Relaxed structures: Fm-3m TiN(100) on P-6m2 WC(11-20)

10 cells of TiN(100) on 6 of WC(11-20), with [01-1] along [1-101]; the film is strained by −0.6% and −3.9% in the plane and +1.0% along its normal. The learned potential PET-MAD placed the film on the substrate, for up to three pairs of terminations. DFT then relaxed up to 6 Å on each side of the interface, with the rest of the substrate held and the rest of the film rigid, and the same atoms of each slab alone.

The interface (48 C, 60 N, 60 Ti and 48 W atoms), relaxed in r2SCAN+rVV10:
216
Lattice="2.8329 5.0315 0 -14.1644 5.0315 0 0 0 38.4" pbc="T T F"
W -5.666 2.423 7.633
W -2.833 2.423 7.633
W 0 2.423 7.633
W -11.332 7.454 7.633
W -8.499 7.454 7.633
W -5.666 7.454 7.633
C -1.415 0.961 7.665
C -12.747 5.992 7.665
C -9.914 5.992 7.665
C -7.081 5.992 7.665
C -4.248 5.992 7.665
C -1.416 5.992 7.665
W 0.001 0.006 8.929
W -11.331 5.037 8.929
W -8.498 5.037 8.929
W -5.665 5.037 8.929
W -2.832 5.037 8.929
W 0.001 5.037 8.929
C -7.083 3.365 8.961
C -4.25 3.365 8.961
C -1.417 3.365 8.961
C 1.415 3.365 8.961
C -9.916 8.396 8.961
C -7.083 8.396 8.961
C -1.418 0.836 10.43
W -5.666 2.526 10.43
W -2.833 2.526 10.43
W 0 2.526 10.43
C -12.75 5.867 10.43
C -9.917 5.867 10.43
C -7.084 5.867 10.43
C -4.251 5.867 10.43
C -1.418 5.867 10.43
W -11.332 7.557 10.43
W -8.499 7.557 10.43
W -5.666 7.557 10.43
W 0.001 0 11.875
C -7.084 3.351 11.88
C -4.252 3.351 11.88
C -1.419 3.351 11.88
C 1.414 3.351 11.88
W -11.33 5.031 11.875
W -8.498 5.031 11.875
W -5.665 5.031 11.875
W -2.832 5.031 11.875
W 0.001 5.031 11.875
C -9.917 8.382 11.88
C -7.084 8.382 11.88
C -1.41 0.836 13.318
W -5.669 2.517 13.319
W -2.829 2.51 13.319
W 0.007 2.508 13.333
C -12.739 5.866 13.334
C -9.913 5.869 13.347
C -7.092 5.875 13.333
C -4.258 5.878 13.308
C -1.414 5.871 13.307
W -11.328 7.544 13.347
W -5.674 7.551 13.344
W -8.503 7.55 13.36
W -2.831 5.028 14.729
C -4.25 3.348 14.751
C -1.409 3.344 14.768
C 1.422 3.349 14.791
C -7.097 3.35 14.777
W -14.161 5.03 14.777
W -11.331 5.029 14.814
W -8.502 5.037 14.804
W -5.67 5.031 14.753
W 0.005 5.022 14.755
C -9.911 8.38 14.821
C -7.092 8.38 14.835
C -1.431 0.834 16.215
W -5.657 2.512 16.204
W -2.824 2.511 16.206
C -4.233 5.886 16.166
C -1.433 5.881 16.183
W -0.012 2.514 16.272
C -12.755 5.861 16.278
C -9.883 5.861 16.327
C -7.072 5.861 16.275
W -5.666 7.543 16.279
W -11.349 7.569 16.286
W -8.504 7.554 16.369
W -2.841 4.996 17.536
C -7.005 3.365 17.562
C -4.205 3.361 17.566
C -1.448 3.392 17.578
C 1.429 3.474 17.608
W -5.566 4.947 17.568
W -0.079 4.986 17.572
C -10 8.482 17.638
W -8.38 4.925 17.709
W -11.326 5.05 17.697
W 2.78 5.044 17.675
C -7.102 8.531 17.713
N -4.183 5.438 19.23
Ti -1.052 2.071 19.329
Ti -4.662 7.458 19.284
Ti -11.202 7.912 19.375
Ti -3.677 3.355 19.614
N -2.997 1.375 19.835
N -10.722 5.924 19.834
N 2.433 4.936 19.931
Ti -10.043 3.829 20.004
N -8.114 4.436 19.954
Ti -2.101 5.902 19.983
Ti -8.768 6.492 19.98
N 0.944 2.424 20.104
N -5.629 2.852 20.108
Ti 0.538 4.387 20.095
Ti -6.232 5.002 20.103
Ti -12.688 5.493 20.142
N -6.649 6.959 20.111
N -9.278 8.418 20.147
N -1.645 3.882 20.176
Ti -5.59 2.884 22.1
Ti -1.628 3.888 22.11
N -2.189 5.907 22.118
N -8.688 6.414 22.125
Ti -3.02 1.415 22.177
N -1.044 1.891 22.202
Ti 0.928 2.412 22.186
N -3.612 3.403 22.16
N -10.112 3.917 22.152
Ti -8.118 4.39 22.161
N 0.366 4.427 22.162
N -6.118 4.917 22.166
Ti 2.37 4.916 22.185
N -12.655 5.426 22.177
Ti -10.682 5.945 22.169
Ti -6.688 6.949 22.17
N -4.718 7.424 22.229
N -11.247 7.937 22.209
Ti -9.277 8.425 22.154
Ti -4.153 5.411 22.32
N -3.024 1.388 24.317
Ti -1.061 1.902 24.318
N 0.938 2.398 24.336
N -5.577 2.897 24.322
Ti -3.594 3.392 24.311
Ti -10.108 3.899 24.276
N -1.614 3.902 24.333
N -8.132 4.409 24.316
Ti 0.371 4.407 24.266
Ti -6.157 4.909 24.274
N 2.352 4.915 24.318
Ti -12.664 5.42 24.264
N -4.161 5.411 24.343
N -10.676 5.92 24.311
Ti -2.163 5.916 24.278
Ti -8.693 6.424 24.279
N -6.707 6.922 24.332
Ti -4.724 7.426 24.334
Ti -11.24 7.933 24.329
N -9.262 8.435 24.332
N -1.045 1.891 26.436
N -3.594 3.4 26.436
N -10.11 3.904 26.436
N 0.372 4.407 26.436
N -6.144 4.91 26.436
N -12.66 5.413 26.436
N -2.178 5.916 26.436
N -8.694 6.419 26.436
N -4.727 7.426 26.436
N -11.243 7.929 26.436
Ti -3.029 1.39 26.468
Ti 0.937 2.396 26.468
Ti -5.578 2.899 26.468
Ti -1.612 3.905 26.468
Ti -8.128 4.409 26.468
Ti 2.354 4.912 26.468
Ti -4.162 5.415 26.468
Ti -10.677 5.918 26.468
Ti -6.711 6.924 26.468
Ti -9.261 8.434 26.468
N -3.029 1.387 28.582
Ti -1.048 1.891 28.559
N 0.937 2.393 28.582
N -5.579 2.896 28.582
Ti -3.597 3.4 28.559
Ti -10.113 3.903 28.559
N -1.613 3.903 28.582
N -8.129 4.406 28.582
Ti 0.369 4.407 28.559
Ti -6.147 4.91 28.559
N 2.353 4.909 28.582
Ti -12.663 5.413 28.559
N -4.162 5.412 28.582
N -10.678 5.915 28.582
Ti -2.181 5.916 28.559
Ti -8.697 6.419 28.559
N -6.712 6.922 28.582
Ti -4.731 7.425 28.559
Ti -11.246 7.928 28.559
N -9.262 8.431 28.582
Ti -3.029 1.388 30.585
Ti 0.937 2.394 30.585
Ti -5.579 2.897 30.585
Ti -1.613 3.903 30.585
Ti -8.129 4.407 30.585
Ti 2.353 4.91 30.585
Ti -4.162 5.413 30.585
Ti -10.678 5.916 30.585
Ti -6.712 6.922 30.585
Ti -9.262 8.432 30.585
N -1.046 1.892 30.794
N -3.596 3.402 30.794
N -10.112 3.905 30.794
N 0.37 4.408 30.794
N -6.145 4.911 30.794
N -12.661 5.414 30.794
N -2.179 5.917 30.794
N -8.695 6.42 30.794
N -4.729 7.427 30.794
N -11.245 7.93 30.794

The strained slab of Fm-3m TiN(100) alone (60 N and 60 Ti atoms), relaxed in r2SCAN+rVV10:
120
Lattice="2.8329 5.0315 0 -14.1644 5.0315 0 0 0 24" pbc="T T F"
N -3.047 1.306 6.613
N 0.919 2.312 6.613
N -5.597 2.815 6.613
N -1.631 3.822 6.613
N -8.147 4.325 6.613
N 2.335 4.828 6.613
N -4.181 5.331 6.613
N -10.696 5.834 6.613
N -6.73 6.84 6.613
N -9.28 8.35 6.613
Ti -1.064 1.809 6.807
Ti -3.614 3.318 6.807
Ti -10.13 3.821 6.807
Ti 0.352 4.325 6.807
Ti -6.163 4.828 6.807
Ti -12.679 5.331 6.807
Ti -2.198 5.834 6.807
Ti -8.713 6.337 6.807
Ti -4.747 7.343 6.807
Ti -11.263 7.846 6.807
Ti -3.047 1.306 8.841
N -1.064 1.809 8.792
Ti 0.919 2.312 8.841
Ti -5.597 2.815 8.841
N -3.614 3.318 8.792
N -10.13 3.821 8.792
Ti -1.631 3.821 8.841
Ti -8.146 4.325 8.841
N 0.352 4.325 8.792
N -6.163 4.828 8.792
Ti 2.335 4.828 8.841
N -12.679 5.331 8.792
Ti -4.18 5.331 8.841
Ti -10.696 5.834 8.841
N -2.197 5.834 8.792
N -8.713 6.337 8.792
Ti -6.73 6.84 8.841
N -4.747 7.343 8.792
N -11.263 7.847 8.792
Ti -9.28 8.35 8.841
Ti -1.064 1.809 10.886
Ti -3.613 3.318 10.887
Ti -10.129 3.821 10.887
Ti 0.353 4.324 10.887
Ti -6.163 4.828 10.887
Ti -12.679 5.331 10.887
Ti -2.197 5.834 10.887
Ti -8.713 6.337 10.887
Ti -4.747 7.343 10.887
Ti -11.262 7.847 10.887
N -3.047 1.306 10.966
N 0.919 2.312 10.966
N -5.596 2.815 10.966
N -1.63 3.821 10.966
N -8.146 4.324 10.966
N 2.336 4.828 10.966
N -4.18 5.331 10.966
N -10.696 5.834 10.966
N -6.73 6.84 10.966
N -9.279 8.35 10.966
Ti -3.047 1.307 13.085
N -1.063 1.808 13.052
Ti 0.919 2.313 13.085
Ti -5.597 2.816 13.085
N -3.613 3.317 13.052
N -10.129 3.82 13.052
Ti -1.631 3.822 13.085
Ti -8.146 4.325 13.085
N 0.353 4.324 13.052
N -6.163 4.827 13.052
Ti 2.335 4.829 13.085
N -12.678 5.33 13.052
Ti -4.18 5.332 13.085
Ti -10.696 5.835 13.085
N -2.197 5.833 13.052
N -8.712 6.336 13.052
Ti -6.73 6.841 13.085
N -4.746 7.342 13.052
N -11.262 7.846 13.052
Ti -9.28 8.351 13.085
N -3.048 1.304 15.198
Ti -1.066 1.808 15.176
N 0.918 2.31 15.198
N -5.598 2.813 15.198
Ti -3.616 3.317 15.176
Ti -10.132 3.82 15.176
N -1.632 3.82 15.198
N -8.147 4.323 15.198
Ti 0.35 4.323 15.176
Ti -6.166 4.827 15.176
N 2.334 4.826 15.198
Ti -12.681 5.33 15.176
N -4.181 5.329 15.198
N -10.697 5.832 15.198
Ti -2.2 5.833 15.176
Ti -8.715 6.336 15.176
N -6.731 6.838 15.198
Ti -4.749 7.342 15.176
Ti -11.265 7.845 15.176
N -9.28 8.348 15.198
Ti -3.048 1.304 17.202
Ti 0.918 2.311 17.202
Ti -5.598 2.814 17.202
Ti -1.632 3.82 17.202
Ti -8.147 4.323 17.202
Ti 2.334 4.826 17.202
Ti -4.181 5.33 17.202
Ti -10.697 5.833 17.202
Ti -6.731 6.839 17.202
Ti -9.28 8.349 17.202
N -1.065 1.809 17.411
N -3.615 3.318 17.411
N -10.13 3.822 17.411
N 0.351 4.325 17.411
N -6.164 4.828 17.411
N -12.68 5.331 17.411
N -2.198 5.834 17.411
N -8.714 6.337 17.411
N -4.748 7.344 17.411
N -11.263 7.847 17.411
